Relaxed structures from a DFT study of the aqueous cleavage of the Si-N bond of Si(NH2)(OH)2-NHSiH3 (a cluster model of silicon nitride) by H3PO4; 3 further explicit waters

They can include metastable forms and fragments. Learned potentials proposed many of the starting structures.

The reactants' complex (17 H, 2 N, 9 O, 1 P and 2 Si atoms, singlet), relaxed in B3LYP-D4 in a continuum of water:
31
pbc="F F F"
N 1.463 0.112 1.496
Si -0.34 0.472 1.615
O -1.031 -0.895 1.102
O -0.531 1.812 0.734
N -0.783 0.736 3.222
Si -1.374 -0.388 4.416
O 1.764 -2.904 -1.923
P 0.99 -1.504 -1.877
O -0.354 -1.794 -1.254
O 0.832 -1.147 -3.415
O 1.832 -0.458 -1.183
O -0.538 1.078 -3.652
O -2.45 -0.21 -2.134
O 0.928 2.068 -1.483
H 1.715 -0.145 0.504
H 2.053 0.909 1.767
H -0.768 -1.282 0.212
H -0.004 1.97 -0.102
H -0.712 1.705 3.542
H -2.844 -0.581 4.336
H -0.718 -1.702 4.213
H -1.04 0.151 5.756
H 2.698 -2.839 -2.187
H 1.4 1.196 -1.434
H 1.743 -0.677 2.091
H 0.329 -0.28 -3.577
H -0.057 1.615 -2.984
H -1.328 0.743 -3.161
H -1.748 -0.811 -1.79
H 1.613 2.753 -1.488
H -2.742 0.296 -1.361

The products' complex (17 H, 2 N, 9 O, 1 P and 2 Si atoms, singlet), relaxed in B3LYP-D4 in a continuum of water:
31
pbc="F F F"
N 0.944 0.106 2.476
Si 0.577 -0.645 0.861
O 0.478 -2.209 1.192
O 1.789 -0.176 -0.084
N -0.365 -3.835 -0.761
Si -1.426 -2.964 -1.859
O -3.003 0.696 -0.685
P -1.694 1.203 -0.195
O -0.867 -0.053 0.41
O -1.955 2.105 1.093
O -0.791 1.924 -1.166
O 1.328 3.381 -0.288
O 0.395 2.836 2.154
O 1.148 0.63 -2.487
H 0.33 -0.251 3.221
H 1.909 -0.075 2.784
H 0.163 -2.861 0.465
H 0.5 3.531 2.821
H -0.806 -4.63 -0.29
H -0.687 -1.767 -2.322
H -1.838 -3.765 -3.041
H -2.627 -2.575 -1.088
H 0.499 -4.18 -1.189
H 0.819 1.151 2.456
H -1.128 2.456 1.531
H 1.613 0.102 -1.038
H 0.572 2.857 -0.661
H 0.793 -0.112 -3.001
H 0.861 3.144 1.328
H 2.118 2.859 -0.493
H 0.351 1.114 -2.145

An intermediate (17 H, 2 N, 9 O, 1 P and 2 Si atoms, singlet), relaxed in B3LYP-D4 in a continuum of water:
31
pbc="F F F"
N -0.98 1.621 2.888
Si -0.304 0.672 1.289
O -1.874 0.174 1.045
O 0.105 2.18 0.7
N 0.771 -0.244 2.285
Si 1.955 -1.401 1.792
O 2.079 -0.487 -1.996
P 0.647 0.044 -1.647
O -0.313 -0.885 -2.491
O 0.541 1.497 -1.994
O 0.341 -0.227 -0.16
O -2.125 2.273 -2.192
O -2.711 -0.307 -1.626
O 2.474 -3.049 -1.712
H -1.406 0.992 3.576
H -0.252 2.15 3.377
H -2.109 -0.168 0.16
H 0.366 2.189 -0.243
H 0.735 -0.095 3.292
H 2.621 -1.87 3.037
H 1.39 -2.599 1.116
H 3.007 -0.841 0.907
H 2.238 -1.479 -1.868
H 2.067 -3.347 -0.881
H -1.703 2.296 2.623
H -1.157 2.093 -2.137
H -2.31 2.865 -1.447
H -2.69 0.658 -1.861
H -3.538 -0.669 -1.979
H 3.416 -3.265 -1.618
H -1.282 -0.774 -2.235

An intermediate (17 H, 2 N, 9 O, 1 P and 2 Si atoms, singlet), relaxed in B3LYP-D4 in a continuum of water:
31
pbc="F F F"
N 0.117 0.635 2.886
Si -0.133 -0.467 1.298
O -0.57 -1.788 2.193
O 1.425 -0.122 0.894
N -0.431 -1.56 -0.294
Si -1.898 -2.617 -0.313
O -3.204 1.768 -0.371
P -1.743 1.48 -0.436
O -1.347 0.575 0.831
O -0.959 2.848 -0.183
O -1.206 0.789 -1.67
O 1.25 1.117 -2.644
O 2.607 -0.872 -1.381
O 1.677 2.49 -0.268
H 0.388 1.589 2.624
H -0.734 0.724 3.452
H -0.617 -1.735 3.158
H 1.733 1.681 0.281
H 0.4 -2.129 -0.495
H -2.995 -1.89 0.351
H -2.228 -2.866 -1.734
H -1.559 -3.879 0.368
H -0.508 -0.877 -1.073
H 0.855 0.285 3.507
H 0.043 2.764 -0.211
H 2.15 -0.225 -1.973
H 1.24 1.37 -3.578
H 2.396 -1.747 -1.742
H 1.843 -0.5 0.072
H 0.298 1.023 -2.36
H 1.706 2.137 -1.186
